Relaxed structures from a DFT study of interstitial H near the interface of HfO2/SiO2 on Si(110)

They can include metastable forms and reference structures, such as a clean host or a free molecule. Learned potentials proposed many of the starting structures, and made any amorphous part.

A periodic cell (H5Hf34O130Si122, net moment 1 μB), relaxed in r2SCAN:
291
Lattice="10.8885 0 0 0 11.549 0 -0.6497 0.8591 35.8661" pbc="T T T"
Si 2.407 5.888 0.173
Si 6.757 3.987 0.336
Si 8.014 6.023 0.289
Si 1.183 7.939 0.325
Si 6.717 8.005 0.253
Si 2.548 9.892 0.266
Si 7.918 10.064 0.319
Si 6.51 0.401 0.513
Si 8.108 2.08 0.497
Si 2.583 2.167 0.472
Si 1.111 3.977 0.533
Si 1.231 0.259 0.553
Si 3.936 5.994 2.078
Si 5.314 7.937 2.18
Si 3.898 9.831 2.228
Si 5.358 4.093 2.26
Si 9.334 6.006 2.278
Si 10.723 7.941 2.281
Si 9.332 9.882 2.257
Si 5.194 0.236 2.392
Si 10.768 0.198 2.441
Si 9.438 2.127 2.404
Si 3.937 2.207 2.372
Si 10.696 4.085 2.441
Si 2.592 6.005 4.106
Si 6.644 0.206 4.242
Si 7.987 2.138 4.249
Si 6.662 4.092 4.219
Si 8.006 6.015 4.212
Si 1.194 7.912 4.205
Si 6.62 7.914 4.162
Si 2.568 9.816 4.196
Si 7.996 9.828 4.201
Si 1.249 0.209 4.298
Si 2.543 2.176 4.261
Si 1.209 4.109 4.304
Si 5.272 0.203 6.147
Si 5.28 4.067 6.125
Si 3.911 5.987 6.091
Si 9.357 5.996 6.141
Si 5.275 7.896 6.092
Si 10.737 7.899 6.144
Si 3.93 9.82 6.129
Si 9.358 9.82 6.138
Si 10.717 0.198 6.151
Si 3.929 2.144 6.156
Si 9.365 2.139 6.173
Si 10.718 4.072 6.215
Si 7.978 5.975 8.04
Si 6.605 7.887 8.025
Si 1.219 11.736 8.025
Si 6.623 0.196 8.068
Si 2.561 2.121 8.069
Si 7.99 2.119 8.097
Si 1.198 4.042 8.142
Si 6.63 4.045 8.056
Si 2.569 5.95 8.063
Si 1.219 7.892 8.063
Si 2.573 9.811 8.064
Si 7.967 9.8 8.052
Si 9.394 5.972 9.914
Si 5.236 7.862 9.946
Si 10.679 11.703 9.859
Si 3.877 2.119 10.022
Si 9.387 2.096 10.011
Si 5.293 4.005 9.997
Si 3.906 5.913 10.028
Si -0.157 7.891 9.969
Si 3.9 9.803 10.032
Si 9.335 9.792 9.971
Si 5.252 11.733 9.979
Si -0.183 4.046 10.07
Si 1.104 11.702 11.743
Si 6.832 3.988 11.807
Si 8.067 5.963 11.809
Si 6.679 7.844 11.785
Si 2.347 2.139 11.852
Si 1.226 7.836 11.877
Si 8.009 9.789 11.933
Si 6.651 11.741 11.861
Si 8.095 2.027 11.979
Si 2.53 5.91 11.976
Si 2.501 9.812 11.965
Si 1.01 4.043 12.129
Si 5.348 4.06 13.53
Si 5.134 0.402 13.616
Si 3.806 2.301 13.607
Si 5.353 7.968 13.68
Si 4.074 9.891 13.741
Si -0.144 11.672 13.695
Si 4.043 5.97 13.798
Si 9.266 5.961 13.817
Si -0.09 7.749 13.786
Si 9.472 9.653 13.827
Si 9.217 1.865 14.11
Si 10.435 3.956 14.152
O 1.222 11.797 14.683
H 5.841 0.663 14.875
H 8.28 6.177 14.917
O 6.317 8.291 14.986
O 3.262 2.736 15.152
O 5.613 3.918 15.212
O 0.819 7.784 15.205
O 3.476 5.44 15.302
O 8.733 9.315 15.285
O 8.238 1.43 15.414
O 3.822 9.691 15.381
O 0.254 4.199 15.674
Si 4.084 3.997 15.835
Si 7.256 9.192 15.924
O 6.816 10.744 16.151
Si 1.228 11.502 16.253
O 0.396 10.127 16.449
Si 7.597 0.545 16.622
Si 0.906 8.596 16.584
Si 3.422 9.889 16.903
O 0.477 1.133 17.011
O 2.665 11.326 16.97
Si -0.121 4.478 17.202
O 2.4 8.655 17.22
O 4.035 3.899 17.441
O 9.421 5.377 17.383
O 7.196 8.453 17.36
O 6.525 1.389 17.537
O -0.057 7.976 17.707
O 8.763 11.614 17.663
O 1.075 5.217 18.029
O 10.41 3.157 18.069
O 4.517 9.9 18.109
Si 0.461 1.904 18.398
Si 8.652 5.73 18.732
O 7.057 5.841 18.679
O 1.925 2.286 19.016
Si 6.514 1.77 19.111
O 8.976 7.306 19.203
Hf 6.854 7.908 19.169
Hf 3.635 3.694 19.334
Si 10.48 7.977 19.256
O 7.318 3.126 19.374
Hf 9.119 11.109 19.501
Si 1.253 5.526 19.628
O -0.117 0.988 19.651
O 4.77 7.877 19.669
Si 4.213 9.453 19.652
O 5.002 2.035 19.756
O 2.843 5.571 19.874
O 7.701 9.59 19.912
O 7.249 0.581 19.991
O 0.579 6.959 20.029
O 10.37 9.415 19.999
O 9.004 4.962 20.121
O 2.713 9.756 20.128
O 0.59 4.35 20.518
O 5.021 4.741 20.506
Hf 6.999 4.524 20.736
O 5.199 10.094 20.768
O 6.686 6.693 21.043
Hf 1.606 1.449 21.059
O 2.988 2.937 21.143
Hf 4.479 6.603 21.389
Hf 6.9 10.724 21.603
O 9.026 11.263 21.556
O 3.171 12.005 21.78
Hf 4.592 2.076 21.945
Hf 10.096 4.644 21.945
O 3.094 7.939 22.04
O 0.718 11.183 22.001
O 6.385 3.041 22.092
O 9.532 7.413 22.134
Hf 2.476 9.977 22.126
Hf 9.977 9.405 22.25
O 8.063 4.994 22.557
O 7.785 9.186 22.643
O 5.654 11.989 22.63
O 9.441 2.854 22.708
O 1.009 2.15 22.823
O 3.399 5.548 22.794
Hf 7.713 7.088 22.83
O 0.939 8.757 22.945
O 0.514 5.532 23.032
O 5.591 7.354 23.138
Hf 10.138 0.854 23.219
Hf 1.787 6.963 23.45
O 3.768 2.862 23.719
Hf 7.583 2.885 23.765
O 3.763 10 23.764
O 8.23 0.944 23.901
O 9.808 10.479 23.918
O 5.988 4.639 24.517
Hf 4.019 4.793 24.508
Hf 4.858 8.479 24.615
O 6.256 10.118 24.639
Hf 4.934 11.668 24.556
Hf 1.895 2.291 24.715
O 6.062 1.838 24.824
O 8.331 6.63 24.789
O 3.316 7.079 24.871
O 0.178 1.155 25.014
O 3.099 0.774 25.252
O 2.104 4.276 25.254
O 0.688 6.827 25.383
Hf 8.245 10.552 25.381
O 7.949 3.483 25.687
Hf 7.133 5.421 26.049
O 5.892 7.083 26.029
O 9.609 9.157 25.981
Hf 9.778 7.298 26.11
O 8.861 12.039 26.479
O 4.495 9.226 26.594
O 5.199 11.802 26.627
O 3.961 5.385 26.656
Hf 6.466 2.283 26.757
Hf 1.812 5.687 26.755
O 1.596 2.091 26.881
Hf -0.133 12.108 27.044
O 7.342 9.908 27.089
O 4.444 2.594 27.184
Hf 3.241 0.828 27.405
O 8.579 6.114 27.387
O 1.738 10.87 27.369
O 0.175 4.739 27.532
Hf 4.47 7.348 27.468
O 6.383 4.212 27.606
O 2.442 7.544 27.61
Hf 5.687 10.235 27.919
O -0.158 7.466 28.028
Hf 1.147 9.084 28.254
Hf 4.396 4.191 28.432
O 6.804 1.439 28.497
O -0.461 1.825 28.458
O 2.463 4.595 28.479
O -0.5 10.481 28.459
Hf 1.043 3.073 28.684
Hf 9.885 5.803 28.942
O 5.306 8.529 28.946
H 7.497 4.397 28.971
O 4.945 6.066 29.034
O 4.256 11.462 29.021
O 2.633 1.886 29.258
O 8.158 4.614 29.683
O 8.063 11.216 29.784
Si 9.561 10.619 29.861
Si 7.289 1.069 29.983
O 0.161 4.396 30.085
O 1.757 9.02 30.053
O 4.703 3.311 30.311
O 9.369 9.12 30.337
Hf 4.09 1.157 30.607
O 8.29 2.196 30.559
O 9.638 6.673 30.686
Hf 5.333 7.262 30.65
O 6.013 0.89 30.938
O -0.42 11.502 30.857
O 7.202 7.637 30.988
Si 8.124 3.691 31.108
Si 8.771 7.922 31.227
O 3.972 8.438 31.394
Si 2.375 8.526 31.494
O 0.411 2.356 31.556
Si 0.05 3.938 31.66
Si 5.151 4.063 31.733
O 4.822 5.617 31.705
O 6.761 3.912 31.892
O 1.767 7.07 31.856
O 9.368 4.117 32.03
Si -0.206 0.936 32.112
O 3.29 11.765 32.106
O 1.089 4.697 32.615
O 1.936 9.545 32.651
O 4.387 3.103 32.8
O 8.944 8.366 32.763
O 9.291 1.172 32.892
O 0.885 11.864 33.099
Si 1.268 6.24 33.155
Si 2.273 11.048 33.152
O -0.215 6.656 33.591
Si 9.57 7.712 34.093
O 2.255 6.46 34.429
Si 8.971 1.192 34.488
Si 4.343 3.076 34.453
O 2.754 10.956 34.694
O 8.149 2.537 34.88
O 2.798 3.099 34.91
O 5.124 4.431 34.905
O 8.428 6.902 34.885
H 5.164 8.832 34.926
O 8.19 11.366 34.86
O 5.032 1.707 34.981
O -0.611 8.865 34.971
O -0.492 1.294 35.195
H -0.473 4.666 35.247

A periodic cell (H5Hf34O130Si122, net moment 1 μB), relaxed in r2SCAN:
291
Lattice="10.8885 0 0 0 11.549 0 -0.6497 0.8591 35.8661" pbc="T T T"
Si 2.414 5.876 0.174
Si 6.769 3.98 0.341
Si 8.025 6.017 0.282
Si 1.193 7.931 0.32
Si 6.725 7.998 0.257
Si 2.556 9.887 0.259
Si 7.927 10.055 0.333
Si 6.52 0.391 0.528
Si 8.117 2.072 0.509
Si 2.597 2.157 0.47
Si 1.119 3.965 0.536
Si 1.24 0.252 0.554
Si 3.941 5.985 2.08
Si 5.319 7.929 2.181
Si 3.903 9.824 2.226
Si 5.367 4.088 2.264
Si 9.344 5.999 2.274
Si 10.734 7.933 2.28
Si 9.342 9.872 2.266
Si 5.199 0.228 2.4
Si 10.775 0.191 2.443
Si 9.446 2.119 2.413
Si 3.946 2.201 2.373
Si 10.705 4.076 2.443
Si 2.599 6 4.109
Si 6.65 0.2 4.247
Si 6.669 4.087 4.223
Si 8.014 6.01 4.209
Si 1.2 7.906 4.206
Si 6.626 7.907 4.162
Si 2.575 9.81 4.195
Si 8.002 9.822 4.206
Si 1.256 0.203 4.299
Si 7.992 2.133 4.254
Si 2.551 2.172 4.262
Si 1.216 4.104 4.307
Si 5.286 4.065 6.128
Si 3.916 5.984 6.093
Si 9.363 5.994 6.14
Si 5.281 7.894 6.092
Si 10.743 7.896 6.145
Si 3.936 9.817 6.128
Si 9.364 9.817 6.142
Si 5.278 0.201 6.151
Si 10.723 0.196 6.152
Si 3.936 2.142 6.157
Si 9.371 2.136 6.177
Si 10.724 4.07 6.217
Si 7.983 5.975 8.04
Si 6.61 7.886 8.025
Si 1.224 11.735 8.026
Si 6.627 0.196 8.071
Si 2.566 2.121 8.07
Si 7.995 2.119 8.1
Si 1.203 4.042 8.144
Si 6.635 4.045 8.058
Si 2.574 5.951 8.064
Si 1.224 7.892 8.064
Si 2.578 9.811 8.064
Si 7.972 9.8 8.056
Si 9.398 5.974 9.913
Si 5.239 7.864 9.944
Si 10.683 11.706 9.859
Si 3.881 2.121 10.024
Si 9.391 2.099 10.012
Si 5.297 4.007 10
Si 3.91 5.914 10.03
Si -0.153 7.894 9.969
Si 3.903 9.805 10.032
Si 9.339 9.795 9.973
Si 5.255 11.735 9.982
Si -0.179 4.048 10.071
Si 1.106 11.707 11.743
Si 6.834 3.991 11.811
Si 8.07 5.965 11.808
Si 6.682 7.847 11.781
Si 2.349 2.144 11.852
Si 1.229 7.839 11.877
Si 8.011 9.793 11.934
Si 6.652 11.745 11.865
Si 8.097 2.03 11.979
Si 2.533 5.913 11.979
Si 2.501 9.816 11.964
Si 1.012 4.047 12.13
Si 5.351 4.063 13.535
Si 5.132 0.405 13.618
Si 3.807 2.306 13.609
Si 5.354 7.972 13.673
Si 4.073 9.892 13.739
Si -0.145 11.678 13.694
Si 4.046 5.973 13.801
Si 9.266 5.966 13.816
Si -0.091 7.754 13.783
Si 9.473 9.659 13.826
Si 9.216 1.871 14.11
Si 10.434 3.962 14.153
O 1.224 11.801 14.679
H 5.834 0.668 14.88
H 8.28 6.184 14.915
O 6.324 8.301 14.971
O 3.261 2.742 15.152
O 5.612 3.921 15.216
O 0.819 7.79 15.2
O 3.478 5.445 15.304
O 8.736 9.323 15.285
O 8.229 1.44 15.406
O 3.82 9.682 15.377
O 0.25 4.203 15.676
Si 4.083 4.002 15.84
Si 7.256 9.199 15.918
O 6.815 10.75 16.148
Si 1.229 11.507 16.25
O 0.394 10.133 16.444
Si 7.59 0.556 16.617
Si 0.899 8.6 16.581
Si 3.418 9.887 16.899
O 0.483 1.141 17.006
O 2.668 11.327 16.962
Si -0.128 4.48 17.204
O 2.392 8.657 17.219
O 7.188 8.451 17.348
O 4.03 3.902 17.445
O 9.413 5.377 17.383
O 6.513 1.397 17.53
O -0.071 7.98 17.697
O 8.76 11.632 17.654
O 1.07 5.217 18.029
O 10.403 3.157 18.067
O 4.511 9.894 18.106
Si 0.458 1.906 18.397
Si 8.638 5.732 18.728
O 7.044 5.845 18.669
O 1.917 2.293 19.02
Si 6.499 1.778 19.106
O 8.963 7.309 19.195
Hf 6.838 7.912 19.157
Si 10.466 7.98 19.246
Hf 3.624 3.693 19.338
O 7.302 3.134 19.369
Hf 9.111 11.115 19.491
O -0.121 0.986 19.643
Si 1.244 5.531 19.628
Si 4.198 9.448 19.648
O 4.754 7.873 19.666
O 4.989 2.038 19.757
O 2.833 5.573 19.879
O 7.687 9.599 19.886
O 7.237 0.587 19.979
O 0.57 6.966 20.018
O 10.359 9.421 19.985
O 8.987 4.968 20.12
O 2.7 9.757 20.125
O 0.576 4.357 20.518
O 5.009 4.738 20.514
Hf 6.986 4.525 20.737
O 5.185 10.092 20.76
O 6.673 6.696 21.028
Hf 1.59 1.453 21.066
O 2.977 2.94 21.149
Hf 4.462 6.6 21.392
O 9.018 11.273 21.543
Hf 6.887 10.732 21.58
O 3.159 12.009 21.787
Hf 10.083 4.657 21.945
Hf 4.576 2.08 21.957
O 3.081 7.94 22.04
O 0.708 11.178 22.002
O 6.378 3.037 22.091
O 9.53 7.418 22.109
Hf 2.47 9.979 22.125
Hf 9.974 9.412 22.233
O 8.048 5.004 22.563
O 7.771 9.19 22.602
O 5.641 11.981 22.624
O 9.437 2.863 22.707
O 1.006 2.148 22.839
O 3.385 5.55 22.805
Hf 7.705 7.113 22.795
O 0.93 8.761 22.945
O 0.503 5.54 23.03
O 5.582 7.355 23.131
Hf 10.133 0.855 23.216
Hf 1.777 6.967 23.455
O 3.748 2.866 23.728
Hf 7.579 2.887 23.759
O 3.761 9.997 23.764
O 8.234 0.956 23.912
O 9.776 10.469 23.903
O 5.96 4.638 24.527
Hf 3.989 4.796 24.53
Hf 4.851 8.474 24.615
O 6.264 10.109 24.638
Hf 4.947 11.653 24.555
Hf 1.891 2.282 24.729
O 6.055 1.83 24.794
O 8.328 6.694 24.766
O 3.31 7.08 24.874
O 0.182 1.121 25.017
O 3.119 0.77 25.267
O 2.075 4.271 25.275
O 0.671 6.826 25.381
Hf 8.252 10.559 25.394
O 7.908 3.488 25.699
Hf 7.165 5.486 25.965
O 5.874 7.076 26.021
O 9.673 9.223 26.018
Hf 9.789 7.35 26.139
O 8.84 12.052 26.498
O 4.495 9.221 26.601
O 5.252 11.819 26.639
Hf 6.465 2.25 26.732
O 3.931 5.372 26.677
Hf 1.757 5.688 26.78
O 1.593 2.074 26.885
Hf -0.13 12.079 27.047
O 4.475 2.639 27.141
O 7.342 9.866 27.077
O 8.564 6.134 27.342
Hf 3.253 0.828 27.406
O 1.751 10.873 27.396
O 0.14 4.686 27.538
Hf 4.455 7.321 27.472
O 2.44 7.545 27.608
O 6.413 4.27 27.672
Hf 5.694 10.198 27.925
O -0.147 7.431 28.008
Hf 1.128 9.062 28.265
H 7.075 4.374 28.427
O 6.802 1.587 28.533
O -0.447 1.776 28.48
Hf 4.302 4.162 28.474
O 2.412 4.624 28.513
O -0.504 10.464 28.461
Hf 1.012 3.066 28.69
O 5.336 8.485 28.939
Hf 9.79 5.711 28.975
O 4.89 6.031 29.047
O 4.274 11.463 29.015
O 2.701 1.949 29.219
O 8.194 4.596 29.643
O 8.041 11.265 29.695
Si 9.519 10.626 29.839
Si 7.306 1.126 29.989
O 0.168 4.374 30.1
O 1.736 8.994 30.065
O 4.709 3.308 30.33
O 9.253 9.138 30.308
Hf 4.117 1.161 30.61
O 8.324 2.197 30.609
O 9.681 6.708 30.662
Hf 5.332 7.22 30.659
O 6.029 0.893 30.941
O -0.464 11.482 30.857
Si 8.155 3.747 31.043
O 7.2 7.57 31.026
Si 8.764 7.91 31.219
O 3.978 8.424 31.368
Si 2.382 8.504 31.494
O 0.415 2.33 31.561
Si 0.048 3.917 31.678
Si 5.187 4.058 31.746
O 4.804 5.602 31.733
O 6.791 3.94 31.865
O 1.786 7.047 31.868
Si -0.223 0.916 32.108
O 9.378 4.113 32.051
O 3.285 11.77 32.095
O 1.103 4.671 32.626
O 8.977 8.363 32.749
O 1.967 9.526 32.657
O 4.431 3.082 32.81
O 9.287 1.149 32.906
Si 2.275 11.039 33.141
O 0.872 11.826 33.083
Si 1.281 6.213 33.16
O -0.2 6.638 33.602
Si 9.585 7.702 34.082
O 2.266 6.437 34.438
Si 8.979 1.183 34.498
Si 4.362 3.061 34.458
O 2.756 10.962 34.687
O 8.156 2.524 34.898
O 2.814 3.085 34.91
O 5.135 4.419 34.917
O 8.431 6.904 34.874
H 5.173 8.829 34.929
O 8.204 11.356 34.883
O 5.045 1.693 34.997
O -0.6 8.853 34.968
O -0.478 1.294 35.196
H -0.467 4.654 35.253

A periodic cell (H5Hf34O130Si122, charge +1), relaxed in r2SCAN:
291
Lattice="10.8885 0 0 0 11.549 0 -0.6497 0.8591 35.8661" pbc="T T T"
Si 2.41 5.846 0.161
Si 6.718 7.961 0.246
Si 2.555 9.857 0.247
Si 6.766 3.947 0.335
Si 8.024 5.985 0.27
Si 1.19 7.902 0.31
Si 7.917 10.021 0.316
Si 1.235 0.217 0.546
Si 6.511 0.358 0.514
Si 8.11 2.037 0.501
Si 2.59 2.125 0.454
Si 1.115 3.933 0.52
Si 3.936 5.952 2.07
Si 5.315 7.897 2.172
Si 3.898 9.79 2.217
Si 5.361 4.056 2.26
Si 9.344 5.967 2.263
Si 10.731 7.904 2.273
Si 9.337 9.84 2.251
Si 5.193 0.195 2.392
Si 10.772 0.159 2.438
Si 9.443 2.087 2.403
Si 3.939 2.167 2.361
Si 10.703 4.044 2.43
Si 2.599 5.975 4.104
Si 6.65 0.174 4.236
Si 7.995 2.108 4.248
Si 6.669 4.06 4.216
Si 8.017 5.984 4.202
Si 1.198 7.88 4.2
Si 6.626 7.881 4.152
Si 2.576 9.783 4.192
Si 8.003 9.796 4.198
Si 1.255 0.174 4.293
Si 2.552 2.146 4.256
Si 1.215 4.077 4.293
Si 5.289 0.188 6.145
Si 3.943 2.126 6.149
Si 5.295 4.052 6.127
Si 3.923 5.968 6.087
Si 9.369 5.977 6.134
Si 5.29 7.88 6.091
Si 10.751 7.883 6.144
Si 3.944 9.802 6.122
Si 9.368 9.8 6.135
Si 10.731 0.182 6.153
Si 9.377 2.119 6.17
Si 10.733 4.057 6.211
Si 7.999 5.974 8.042
Si 6.62 7.879 8.025
Si 1.236 11.732 8.026
Si 6.642 0.194 8.066
Si 2.584 2.121 8.07
Si 8.01 2.121 8.1
Si 1.22 4.04 8.135
Si 6.648 4.042 8.057
Si 2.589 5.954 8.063
Si 1.238 7.892 8.06
Si 2.594 9.812 8.064
Si 7.985 9.799 8.058
Si 9.422 5.987 9.911
Si 10.706 11.719 9.867
Si 3.904 2.128 10.023
Si 9.414 2.114 10.012
Si 5.321 4.018 10.006
Si 3.927 5.921 10.031
Si -0.128 7.908 9.97
Si 5.259 7.875 9.952
Si 3.923 9.817 10.032
Si 9.361 9.806 9.973
Si 5.281 11.744 9.985
Si -0.152 4.063 10.069
Si 6.864 4.01 11.815
Si 8.1 5.985 11.81
Si 6.711 7.865 11.784
Si 1.133 11.725 11.751
Si 2.378 2.161 11.854
Si 1.255 7.86 11.879
Si 8.041 9.812 11.94
Si 6.681 11.762 11.867
Si 8.125 2.048 11.986
Si 2.556 5.931 11.989
Si 2.531 9.837 11.972
Si 1.039 4.062 12.129
Si 5.38 4.086 13.54
Si 5.163 0.428 13.621
Si 3.837 2.329 13.608
Si 5.386 7.993 13.679
Si -0.114 11.697 13.705
Si 4.074 5.994 13.807
Si 9.295 5.987 13.818
Si -0.061 7.774 13.79
Si 9.502 9.677 13.837
Si 4.106 9.914 13.75
Si 9.244 1.887 14.118
Si 10.462 3.983 14.162
O 1.254 11.821 14.683
H 5.868 0.699 14.878
H 8.306 6.207 14.913
O 6.361 8.316 14.969
O 3.287 2.766 15.144
O 5.638 3.941 15.217
O 0.851 7.8 15.199
O 3.507 5.466 15.305
O 8.767 9.334 15.289
O 8.258 1.461 15.409
O 3.856 9.702 15.383
O 0.278 4.22 15.676
Si 4.108 4.021 15.846
Si 7.285 9.216 15.926
O 6.846 10.769 16.131
Si 1.257 11.518 16.255
O 0.425 10.14 16.432
Si 7.618 0.571 16.622
Si 0.93 8.609 16.584
Si 3.449 9.9 16.907
O 0.502 1.146 17.009
O 2.696 11.339 16.965
Si -0.104 4.492 17.208
O 2.424 8.667 17.215
O 4.052 3.915 17.445
O 9.435 5.386 17.378
O 7.211 8.47 17.351
O 6.537 1.406 17.529
O -0.042 7.99 17.695
O 8.786 11.639 17.654
O 1.095 5.229 18.028
O 10.425 3.165 18.061
O 4.54 9.906 18.113
Si 0.477 1.914 18.4
Si 8.66 5.739 18.726
O 7.066 5.854 18.662
O 1.939 2.297 19.017
Si 6.519 1.781 19.109
O 8.987 7.316 19.189
Hf 6.859 7.917 19.162
Si 10.489 7.987 19.245
Hf 3.646 3.699 19.342
O 7.325 3.136 19.369
Hf 9.128 11.12 19.496
O -0.103 0.997 19.648
Si 1.266 5.539 19.629
O 4.777 7.877 19.666
Si 4.223 9.453 19.654
O 5.009 2.043 19.756
O 2.855 5.578 19.881
O 7.709 9.601 19.894
O 7.254 0.587 19.979
O 0.594 6.974 20.017
O 10.38 9.428 19.982
O 9.008 4.973 20.115
O 2.722 9.761 20.125
O 0.597 4.361 20.511
O 5.031 4.743 20.513
Hf 7.008 4.527 20.736
O 5.208 10.092 20.769
O 6.697 6.701 21.026
Hf 1.617 1.453 21.063
O 2.997 2.941 21.147
Hf 4.483 6.604 21.396
O 9.037 11.277 21.545
Hf 6.907 10.735 21.591
O 3.18 12.009 21.783
Hf 10.103 4.646 21.94
Hf 4.597 2.083 21.96
O 3.101 7.942 22.04
O 0.726 11.183 21.995
O 6.397 3.04 22.088
O 9.55 7.423 22.104
Hf 2.487 9.978 22.125
Hf 9.994 9.414 22.232
O 8.071 5.004 22.558
O 7.794 9.193 22.613
O 5.657 11.985 22.627
O 9.449 2.854 22.703
O 1.015 2.147 22.826
O 3.402 5.55 22.802
Hf 7.728 7.113 22.792
O 0.948 8.762 22.942
O 0.517 5.536 23.024
O 5.605 7.356 23.133
Hf 10.147 0.853 23.218
Hf 1.789 6.964 23.452
O 3.762 2.866 23.725
Hf 7.591 2.88 23.758
O 3.774 9.999 23.764
O 8.244 0.948 23.906
O 9.8 10.472 23.903
O 5.974 4.636 24.522
Hf 4.003 4.796 24.528
Hf 4.859 8.472 24.613
O 6.275 10.103 24.633
Hf 4.96 11.651 24.558
Hf 1.904 2.281 24.726
O 6.069 1.828 24.793
O 8.341 6.689 24.764
O 3.324 7.077 24.869
O 0.191 1.128 25.013
O 3.132 0.768 25.263
O 2.088 4.268 25.27
O 0.684 6.821 25.374
Hf 8.264 10.549 25.391
O 7.923 3.491 25.69
Hf 7.176 5.485 25.961
O 5.882 7.07 26.02
O 9.684 9.213 26.009
Hf 9.803 7.342 26.138
O 8.85 12.044 26.491
O 4.508 9.218 26.598
O 5.267 11.815 26.637
Hf 6.478 2.248 26.733
O 3.941 5.368 26.674
Hf 1.767 5.685 26.779
O 1.606 2.069 26.878
Hf -0.12 12.071 27.043
O 4.488 2.633 27.139
O 7.354 9.857 27.072
O 8.574 6.128 27.34
Hf 3.263 0.822 27.403
O 1.761 10.868 27.391
O 0.149 4.679 27.533
Hf 4.465 7.318 27.472
O 2.45 7.541 27.604
O 6.423 4.268 27.666
Hf 5.708 10.193 27.925
O -0.133 7.421 28.004
Hf 1.138 9.056 28.261
H 7.084 4.372 28.422
O 6.818 1.582 28.53
O -0.435 1.766 28.476
Hf 4.311 4.157 28.469
O 2.421 4.619 28.51
O -0.496 10.454 28.456
Hf 1.023 3.059 28.681
O 5.343 8.482 28.94
Hf 9.798 5.7 28.97
O 4.899 6.025 29.044
O 4.284 11.456 29.011
O 2.71 1.941 29.215
O 8.201 4.587 29.64
O 8.05 11.255 29.693
Si 9.528 10.614 29.835
Si 7.316 1.118 29.987
O 0.174 4.358 30.096
O 1.746 8.985 30.061
O 4.718 3.299 30.323
O 9.262 9.127 30.306
Hf 4.124 1.151 30.605
O 8.335 2.188 30.61
O 9.693 6.696 30.66
Hf 5.339 7.211 30.657
O 6.036 0.886 30.936
O -0.45 11.465 30.855
Si 8.162 3.738 31.04
O 7.208 7.556 31.021
Si 8.772 7.896 31.211
O 3.984 8.412 31.373
Si 2.388 8.493 31.49
O 0.418 2.316 31.566
Si 0.052 3.902 31.673
Si 5.195 4.048 31.738
O 4.81 5.591 31.732
O 6.798 3.928 31.865
O 1.79 7.038 31.867
Si -0.216 0.9 32.105
O 9.384 4.103 32.051
O 3.291 11.761 32.095
O 1.11 4.655 32.621
O 8.981 8.343 32.745
O 1.968 9.515 32.654
O 4.435 3.068 32.801
O 9.289 1.123 32.901
Si 2.28 11.027 33.134
O 0.877 11.816 33.09
Si 1.287 6.196 33.151
O -0.19 6.619 33.61
Si 9.584 7.677 34.074
Si 4.358 3.035 34.443
O 2.273 6.412 34.435
Si 8.969 1.148 34.485
O 2.759 10.94 34.685
O 8.146 2.489 34.893
O 2.81 3.053 34.901
O 5.125 4.391 34.92
O 8.431 6.874 34.867
H 5.163 8.789 34.921
O 8.189 11.322 34.867
O 5.04 1.667 34.988
O -0.612 8.828 34.974
O -0.498 1.25 35.205
H -0.477 4.621 35.242
